Relaxed structures: P42/mnm MgF2(101) on Fdd2 PtF4(100)

2 cells of MgF2(101) on 2 of PtF4(100), with [10-1] along [011]; the film is strained by +4.5% and +0.8% in the plane and −1.9% along its normal. The learned potential PET-MAD placed the film on the substrate, for up to three pairs of terminations. DFT then relaxed up to 6 Å on each side of the interface, with the rest of the substrate held and the rest of the film rigid, and the same atoms of each slab alone.

The interface (128 F, 32 Mg and 16 Pt atoms), relaxed in r2SCAN+rVV10:
176
Lattice="-2.7668 4.7977 0 -8.3004 -4.7977 0 0 0 51.2" pbc="T T F"
F -7.928 0.113 6.529
F -2.394 0.113 6.529
F -6.622 -2.268 6.808
F -3.856 2.53 6.808
F -8.26 -4.697 7.606
F -5.493 0.1 7.606
Pt -7.12 -0.838 7.906
Pt -1.586 -0.838 7.906
F -8.948 -1.779 8.288
F -3.415 -1.779 8.288
F -7.751 0.693 9.07
F -2.217 0.693 9.07
F -6.206 -1.847 9.368
F -3.439 2.95 9.368
Pt -4.361 -2.435 9.928
Pt -1.594 2.362 9.928
F -8.282 -3.148 10.596
F -5.516 1.649 10.596
F -9.651 -0.731 10.996
F -4.118 -0.731 10.996
F -5.527 -3.111 11.448
F -6.978 -0.714 11.367
F -1.444 -0.714 11.367
F -2.761 1.687 11.448
Pt -8.33 0 12.453
Pt -2.796 0 12.453
F -7.036 -3.985 13.594
F -8.419 -1.586 13.621
F -5.671 -1.596 13.623
F -2.886 -1.586 13.621
F -7.055 0.803 13.591
F -4.269 0.813 13.594
F -1.521 0.803 13.591
F -2.905 3.202 13.623
Pt -6.946 -2.399 14.762
Pt -4.18 2.399 14.762
F -8.419 -3.212 15.903
F -5.671 -3.202 15.9
F -9.822 -0.803 15.932
F -7.036 -0.813 15.93
F -4.288 -0.803 15.932
F -1.502 -0.813 15.93
F -5.652 1.586 15.903
F -2.904 1.596 15.9
Pt -5.563 0 17.071
Pt -0.029 0 17.071
F -7.055 -3.995 18.209
F -8.438 -1.596 18.241
F -5.652 -1.586 18.239
F -2.904 -1.596 18.241
F -7.036 0.813 18.212
F -4.288 0.803 18.209
F -1.502 0.813 18.212
F -2.886 3.212 18.239
Pt -4.18 -2.399 19.38
Pt -1.413 2.399 19.38
F -8.44 -3.198 20.498
F -7.028 -0.85 20.472
F -1.585 -0.766 20.536
F -8.399 1.49 20.498
F -5.67 1.621 20.506
F -2.91 1.572 20.481
F -9.745 -0.836 20.573
F -4.244 -0.824 20.565
Pt -8.219 -0.063 21.687
Pt -2.795 0.053 21.707
F -5.501 -1.667 22.559
F -2.844 3.297 22.609
F -6.877 0.741 22.717
F -1.482 0.899 22.74
F -8.187 -1.63 22.93
F -2.783 -1.485 22.965
F -9.557 0.762 22.977
F -4.165 0.915 22.977
Pt -6.587 -2.31 23.941
Pt -3.951 2.633 23.965
F -6.467 -0.672 24.926
F -0.933 -0.517 24.928
F -7.83 1.866 24.92
F -2.469 1.933 24.944
F -4.993 1.886 25.542
F -7.658 -2.895 25.559
F -9.193 -0.621 25.863
F -3.562 -0.541 25.857
Mg -4.005 -2.27 26.499
Mg -10.854 -0.03 26.507
Mg -7.494 -1.06 26.596
Mg -3.217 1.146 26.613
F -5.684 -1.499 27.341
F -7.293 0.779 27.324
F -1.378 0.954 27.27
F -3.234 3.069 27.317
F -7.331 -4.114 28.239
F -3.217 -1.756 28.279
F -8.317 -1.489 28.328
F -4.204 0.879 28.288
Mg -8.958 -3.254 29.038
Mg -4.851 -0.867 29.038
Mg -8.276 0.382 29.038
Mg -4.146 2.741 29.041
F -5.505 -2.585 29.806
F -1.349 -0.194 29.777
F -6.45 0.071 29.8
F -2.294 2.45 29.784
F -8.213 -2.702 30.793
F -4.062 -0.297 30.782
F -9.158 -0.036 30.779
F -4.997 2.361 30.792
Mg -6.372 -2.974 31.537
Mg -9.83 -1.774 31.538
Mg -2.222 -0.575 31.537
Mg -5.68 0.624 31.538
F -6.348 -1.119 32.278
F -2.198 1.28 32.278
F -7.297 1.534 32.278
F -3.147 3.933 32.278
F -7.234 -3.374 33.276
F -9.053 -1.23 33.275
F -3.084 -0.975 33.276
F -4.903 1.169 33.275
Mg -7.212 -1.518 34.016
Mg -10.67 -0.319 34.017
Mg -3.061 0.88 34.016
Mg -6.519 2.08 34.017
F -5.369 -1.808 34.757
F -7.188 0.337 34.757
F -1.219 0.591 34.757
F -3.037 2.736 34.757
F -8.074 -1.919 35.755
F -9.892 0.226 35.754
F -3.924 0.48 35.755
F -5.742 2.624 35.754
Mg -8.742 -3.661 36.495
Mg -4.592 -1.262 36.495
Mg -8.051 -0.063 36.495
Mg -3.901 2.336 36.495
F -5.26 -3.006 37.236
F -1.11 -0.607 37.236
F -6.209 -0.353 37.236
F -2.059 2.046 37.236
F -7.965 -3.117 38.233
F -3.815 -0.718 38.233
F -8.913 -0.463 38.234
F -4.763 1.936 38.234
Mg -6.124 -3.405 38.974
Mg -9.582 -2.205 38.975
Mg -1.973 -1.006 38.974
Mg -5.431 0.193 38.975
F -6.099 -1.55 39.715
F -1.949 0.849 39.715
F -7.048 1.103 39.715
F -2.898 3.502 39.715
F -6.967 -3.803 40.734
F -8.814 -1.674 40.733
F -2.816 -1.404 40.734
F -4.664 0.725 40.733
Mg -6.987 -1.949 41.469
Mg -10.409 -0.727 41.469
Mg -2.836 0.45 41.469
Mg -6.258 1.672 41.469
F -5.124 -2.204 42.136
F -6.966 -0.072 42.135
F -0.974 0.195 42.136
F -2.816 2.326 42.135
F -7.845 -2.303 43.292
F -9.671 -0.16 43.293
F -3.695 0.096 43.292
F -5.52 2.239 43.293
Mg -8.667 -4.066 43.908
Mg -4.517 -1.667 43.908
Mg -7.734 -0.329 43.907
Mg -3.584 2.07 43.907
F -6.017 -0.783 44.654
F -7.748 1.415 44.653
F -1.867 1.616 44.654
F -3.598 3.814 44.653

The strained slab of P42/mnm MgF2(101) alone (64 F and 32 Mg atoms), relaxed in r2SCAN+rVV10:
96
Lattice="-2.7668 4.7977 0 -8.3004 -4.7977 0 0 0 32" pbc="T T F"
F -7.474 -3.025 6.613
F -9.218 -0.834 6.611
F -3.324 -0.626 6.613
F -5.068 1.564 6.611
Mg -7.498 -1.278 7.344
Mg -10.717 0.06 7.344
Mg -3.348 1.121 7.344
Mg -6.567 2.459 7.344
F -5.564 -1.441 7.964
F -7.391 0.7 7.965
F -1.414 0.958 7.965
F -3.241 3.099 7.965
F -7.348 -4.205 9.121
F -3.197 -1.807 9.121
F -8.26 -1.534 9.121
F -4.11 0.865 9.121
Mg -8.982 -3.274 9.779
Mg -4.832 -0.875 9.779
Mg -8.248 0.349 9.779
Mg -4.098 2.748 9.779
F -5.517 -2.594 10.511
F -1.367 -0.195 10.511
F -6.418 0.084 10.512
F -2.268 2.483 10.512
F -8.209 -2.741 11.546
F -4.059 -0.343 11.545
F -9.093 -0.054 11.547
F -4.943 2.345 11.546
Mg -6.353 -2.986 12.277
Mg -9.811 -1.786 12.277
Mg -2.202 -0.587 12.277
Mg -5.66 0.613 12.277
F -6.329 -1.131 13.018
F -2.178 1.268 13.018
F -7.277 1.522 13.018
F -3.127 3.921 13.018
F -7.215 -3.386 14.015
F -9.033 -1.242 14.015
F -3.065 -0.987 14.015
F -4.883 1.157 14.015
Mg -7.192 -1.53 14.756
Mg -10.65 -0.331 14.756
Mg -3.042 0.869 14.756
Mg -6.5 2.068 14.756
F -5.35 -1.82 15.497
F -7.168 0.325 15.496
F -1.2 0.579 15.497
F -3.018 2.724 15.496
F -8.054 -1.93 16.494
F -9.873 0.214 16.494
F -3.904 0.468 16.494
F -5.722 2.613 16.494
Mg -8.723 -3.673 17.235
Mg -4.572 -1.274 17.235
Mg -8.031 -0.075 17.235
Mg -3.881 2.324 17.235
F -5.24 -3.017 17.975
F -1.09 -0.618 17.975
F -6.189 -0.365 17.976
F -2.039 2.034 17.976
F -7.945 -3.128 18.973
F -3.795 -0.73 18.973
F -8.894 -0.475 18.973
F -4.743 1.924 18.973
Mg -6.104 -3.417 19.714
Mg -9.562 -2.217 19.714
Mg -1.954 -1.018 19.714
Mg -5.412 0.182 19.714
F -6.08 -1.562 20.454
F -1.93 0.837 20.454
F -7.029 1.091 20.455
F -2.878 3.49 20.455
F -6.947 -3.815 21.473
F -8.795 -1.686 21.473
F -2.797 -1.416 21.473
F -4.645 0.713 21.473
Mg -6.967 -1.961 22.208
Mg -10.389 -0.739 22.208
Mg -2.817 0.438 22.208
Mg -6.239 1.66 22.208
F -5.105 -2.216 22.876
F -6.947 -0.084 22.874
F -0.955 0.183 22.876
F -2.796 2.315 22.874
F -7.826 -2.314 24.032
F -9.651 -0.172 24.032
F -3.675 0.085 24.032
F -5.501 2.227 24.032
Mg -8.647 -4.078 24.648
Mg -4.497 -1.679 24.648
Mg -7.715 -0.34 24.647
Mg -3.565 2.058 24.647
F -5.998 -0.795 25.394
F -7.728 1.403 25.392
F -1.847 1.604 25.394
F -3.578 3.802 25.392
